Relaxed structures: La2WN4

Films of La2WN4 with (001) faces were cut to different thicknesses. Each has the bulk's composition, and bare surfaces. Indices refer to the conventional cell of the ordered crystal (Fddd). The in-plane lattice was held at the bulk's, and all atoms relaxed.

La2WN4 (Fddd), relaxed in PBEsol:
{"group": "Fddd", "origin": 2, "cell": {"a": 6.685, "b": 10.606, "c": 13.12}, "sites": [["La", "16f", 0.125, 0.3127, 0.125], ["N", "32h", 0.0339, 0.2618, 0.948], ["W", "8b", 0.125, 0.125, 0.625]]}

The (001) surface of La2WN4 (Fddd), 6.6 Å film, relaxed in HSE06:
14
Lattice="6.3119 0.0121 0 -2.7125 5.6994 0 0 0 18.1964" pbc="T T F"
N 4.78 0.264 6.644
N -1.181 5.447 6.644
W 3.156 0.006 7.491
La 0.322 1.714 7.515
La 3.277 3.998 7.515
N 2.733 1.574 8.44
N 0.866 4.137 8.44
N -0.423 1.568 9.756
N 4.022 4.143 9.756
W 0 0 10.705
La 3.478 1.72 10.681
La 0.121 3.992 10.681
N 1.624 0.258 11.553
N 1.975 5.453 11.553

The (001) surface of La2WN4 (Fddd), 6.6 Å film, relaxed in PBEsol:
14
Lattice="6.2685 0.0004 0 -2.7043 5.6552 0 0 0 18.1964" pbc="T T F"
N 4.759 0.26 6.651
N -1.195 5.396 6.651
W 3.134 0 7.513
La 0.309 1.713 7.512
La 3.255 3.943 7.512
N 2.703 1.576 8.455
N 0.861 4.08 8.455
N -0.431 1.576 9.741
N 3.996 4.08 9.741
W 0 0 10.684
La 3.443 1.713 10.684
La 0.121 3.942 10.684
N 1.625 0.26 11.546
N 1.94 5.396 11.546

The (001) surface of La2WN4 (Fddd), 6.6 Å film, relaxed in r2SCAN:
14
Lattice="6.3237 0.0088 0 -2.7205 5.7086 0 0 0 18.1964" pbc="T T F"
N 4.788 0.267 6.638
N -1.185 5.45 6.638
W 3.162 0.004 7.497
La 0.313 1.724 7.501
La 3.291 3.993 7.501
N 2.736 1.575 8.45
N 0.867 4.143 8.45
N -0.426 1.57 9.746
N 4.029 4.147 9.746
W 0 0 10.699
La 3.474 1.729 10.695
La 0.129 3.989 10.695
N 1.626 0.263 11.558
N 1.977 5.455 11.558

The (001) surface of La2WN4 (Fddd), 9.8 Å film, relaxed in HSE06:
21
Lattice="6.3119 0.0121 0 -2.7125 5.6994 0 0 0 21.4767" pbc="T T F"
N 4.783 0.284 6.646
N -1.184 5.428 6.646
W 3.156 0.006 7.492
La 0.336 1.709 7.5
La 3.263 4.002 7.5
N 2.699 1.572 8.429
N 0.901 4.14 8.429
N -0.43 1.527 9.773
N 4.03 4.184 9.773
W 0 0 10.738
La 3.492 1.79 10.738
La 0.108 3.922 10.738
N 1.563 0.271 11.704
N 2.036 5.441 11.704
N 3.346 2.599 13.048
N 0.253 3.113 13.048
La 1.397 1.041 13.977
W -1.356 2.85 13.985
La 2.203 4.671 13.977
N 5.408 1.274 14.831
N -1.808 4.438 14.831

The (001) surface of La2WN4 (Fddd), 9.8 Å film, relaxed in PBEsol:
21
Lattice="6.2685 0.0004 0 -2.7043 5.6552 0 0 0 21.4767" pbc="T T F"
N 4.763 0.278 6.655
N -1.199 5.377 6.655
W 3.134 0 7.511
La 0.321 1.708 7.508
La 3.244 3.947 7.508
N 2.672 1.572 8.445
N 0.892 4.083 8.445
N -0.435 1.532 9.768
N 3.999 4.123 9.768
W 0 0 10.738
La 3.454 1.774 10.738
La 0.11 3.882 10.738
N 1.57 0.269 11.708
N 1.994 5.386 11.708
N 3.299 2.567 13.032
N 0.266 3.089 13.032
La 1.403 1.026 13.969
W -1.352 2.828 13.966
La 2.162 4.629 13.969
N 5.368 1.238 14.822
N -1.804 4.417 14.822

The (001) surface of La2WN4 (Fddd), 9.8 Å film, relaxed in r2SCAN:
21
Lattice="6.3237 0.0088 0 -2.7205 5.7086 0 0 0 21.4767" pbc="T T F"
N 4.792 0.287 6.631
N -1.189 5.43 6.631
W 3.162 0.004 7.485
La 0.327 1.718 7.483
La 3.277 3.999 7.483
N 2.702 1.572 8.426
N 0.901 4.145 8.426
N -0.43 1.53 9.764
N 4.033 4.187 9.764
W 0 0 10.738
La 3.488 1.796 10.738
La 0.115 3.922 10.738
N 1.566 0.272 11.713
N 2.037 5.445 11.713
N 3.35 2.601 13.05
N 0.253 3.116 13.05
La 1.409 1.036 13.993
W -1.36 2.854 13.991
La 2.194 4.681 13.993
N 5.412 1.27 14.846
N -1.809 4.447 14.846

The (001) surface of La2WN4 (Fddd), 13.1 Å film, relaxed in HSE06:
28
Lattice="6.3119 0.0121 0 -2.7125 5.6994 0 0 0 24.757" pbc="T T F"
N 4.784 0.28 6.638
N -1.185 5.431 6.638
W 3.156 0.006 7.481
La 0.336 1.709 7.497
La 3.264 4.003 7.497
N 2.705 1.572 8.42
N 0.894 4.139 8.42
N -0.418 1.535 9.772
N 4.017 4.177 9.772
W 0 0 10.739
La 3.496 1.781 10.721
La 0.103 3.931 10.721
N 1.575 0.243 11.693
N 2.025 5.469 11.693
N 3.381 2.619 13.064
N 0.219 3.092 13.064
La 1.46 1.081 14.036
W -1.356 2.85 14.018
La 2.14 4.631 14.036
N 5.373 1.327 14.985
N -1.774 4.385 14.985
N 2.25 1.289 16.337
N 1.349 4.422 16.337
La 4.62 1.153 17.26
W 1.8 2.856 17.276
La -1.021 4.559 17.26
N 0.171 2.581 18.119
N 3.428 3.13 18.119

The (001) surface of La2WN4 (Fddd), 13.1 Å film, relaxed in PBEsol:
28
Lattice="6.2685 0.0004 0 -2.7043 5.6552 0 0 0 24.757" pbc="T T F"
N 4.764 0.276 6.654
N -1.2 5.38 6.654
W 3.134 0 7.508
La 0.32 1.708 7.511
La 3.244 3.947 7.511
N 2.677 1.573 8.444
N 0.887 4.083 8.444
N -0.424 1.541 9.772
N 3.988 4.115 9.772
W 0 0 10.74
La 3.458 1.767 10.73
La 0.106 3.889 10.73
N 1.58 0.243 11.7
N 1.985 5.413 11.7
N 3.337 2.585 13.057
N 0.228 3.071 13.057
La 1.458 1.061 14.027
W -1.352 2.828 14.018
La 2.106 4.594 14.027
N 5.34 1.287 14.985
N -1.776 4.369 14.985
N 2.239 1.255 16.313
N 1.325 4.401 16.313
La 4.596 1.12 17.247
W 1.782 2.828 17.249
La -1.032 4.536 17.247
N 0.152 2.552 18.103
N 3.412 3.103 18.103

The (001) surface of La2WN4 (Fddd), 13.1 Å film, relaxed in r2SCAN:
28
Lattice="6.3237 0.0088 0 -2.7205 5.7086 0 0 0 24.757" pbc="T T F"
N 4.793 0.284 6.617
N -1.19 5.433 6.617
W 3.162 0.004 7.469
La 0.326 1.719 7.473
La 3.277 3.999 7.473
N 2.709 1.573 8.412
N 0.895 4.144 8.412
N -0.418 1.539 9.755
N 4.021 4.179 9.755
W 0 0 10.729
La 3.493 1.788 10.717
La 0.11 3.93 10.717
N 1.578 0.245 11.691
N 2.026 5.473 11.691
N 3.386 2.618 13.066
N 0.217 3.099 13.066
La 1.47 1.075 14.041
W -1.36 2.854 14.028
La 2.133 4.642 14.041
N 5.381 1.325 15.002
N -1.778 4.393 15.002
N 2.255 1.29 16.345
N 1.348 4.427 16.345
La 4.638 1.144 17.284
W 1.802 2.859 17.288
La -1.034 4.573 17.284
N 0.17 2.579 18.14
N 3.433 3.138 18.14

The (001) surface of La2WN4 (Fddd), 16.4 Å film, relaxed in HSE06:
35
Lattice="6.3119 0.0121 0 -2.7125 5.6994 0 0 0 28.0374" pbc="T T F"
N 4.784 0.281 6.632
N -1.185 5.431 6.632
W 3.156 0.006 7.477
La 0.336 1.709 7.49
La 3.264 4.002 7.49
N 2.704 1.572 8.415
N 0.895 4.139 8.415
N -0.421 1.535 9.764
N 4.02 4.177 9.764
W 0 0 10.729
La 3.497 1.782 10.717
La 0.103 3.93 10.717
N 1.573 0.248 11.684
N 2.027 5.463 11.684
N 3.379 2.604 13.063
N 0.221 3.107 13.063
La 1.449 1.082 14.019
W -1.356 2.85 14.019
La 2.15 4.63 14.019
N 5.404 1.328 14.974
N -1.804 4.383 14.974
N 2.255 1.33 16.353
N 1.345 4.382 16.353
La 4.611 1.08 17.32
W 1.8 2.856 17.309
La -1.012 4.632 17.32
N 0.234 2.573 18.274
N 3.366 3.138 18.274
N 4.764 0.274 19.622
N -1.164 5.437 19.622
La 0.403 1.815 20.547
La 3.197 3.896 20.547
W 3.156 0.006 20.561
N 2.701 1.594 21.405
N 0.898 4.118 21.405

The (001) surface of La2WN4 (Fddd), 16.4 Å film, relaxed in PBEsol:
35
Lattice="6.2685 0.0004 0 -2.7043 5.6552 0 0 0 28.0374" pbc="T T F"
N 4.764 0.276 6.655
N -1.2 5.379 6.655
W 3.134 0 7.509
La 0.32 1.709 7.51
La 3.244 3.947 7.51
N 2.676 1.573 8.445
N 0.888 4.083 8.445
N -0.426 1.541 9.771
N 3.99 4.115 9.771
W 0 0 10.737
La 3.458 1.767 10.732
La 0.106 3.889 10.732
N 1.578 0.248 11.699
N 1.986 5.408 11.699
N 3.333 2.571 13.061
N 0.231 3.084 13.061
La 1.449 1.062 14.019
W -1.352 2.828 14.019
La 2.115 4.593 14.019
N 5.368 1.289 14.977
N -1.804 4.367 14.977
N 2.24 1.298 16.338
N 1.325 4.358 16.338
La 4.588 1.055 17.305
W 1.782 2.828 17.3
La -1.024 4.601 17.305
N 0.208 2.547 18.266
N 3.356 3.108 18.266
N 4.75 0.266 19.593
N -1.186 5.39 19.593
W 3.134 0 20.528
La 0.379 1.802 20.527
La 3.185 3.854 20.527
N 2.68 1.59 21.383
N 0.884 4.066 21.383

The (001) surface of La2WN4 (Fddd), 16.4 Å film, relaxed in r2SCAN:
35
Lattice="6.3237 0.0088 0 -2.7205 5.7086 0 0 0 28.0374" pbc="T T F"
N 4.793 0.285 6.605
N -1.19 5.433 6.605
W 3.162 0.004 7.458
La 0.326 1.719 7.46
La 3.277 3.998 7.46
N 2.707 1.573 8.401
N 0.896 4.145 8.401
N -0.421 1.538 9.741
N 4.024 4.179 9.741
W 0 0 10.713
La 3.493 1.788 10.706
La 0.11 3.929 10.706
N 1.575 0.25 11.677
N 2.028 5.467 11.677
N 3.383 2.603 13.058
N 0.22 3.114 13.058
La 1.46 1.077 14.019
W -1.36 2.854 14.019
La 2.143 4.641 14.019
N 5.411 1.325 14.98
N -1.808 4.392 14.98
N 2.256 1.329 16.36
N 1.348 4.388 16.36
La 4.628 1.073 17.331
W 1.802 2.859 17.324
La -1.025 4.644 17.331
N 0.232 2.575 18.296
N 3.371 3.143 18.296
N 4.773 0.271 19.637
N -1.17 5.446 19.637
W 3.162 0.004 20.579
La 0.392 1.823 20.577
La 3.212 3.894 20.577
N 2.711 1.597 21.432
N 0.892 4.121 21.432
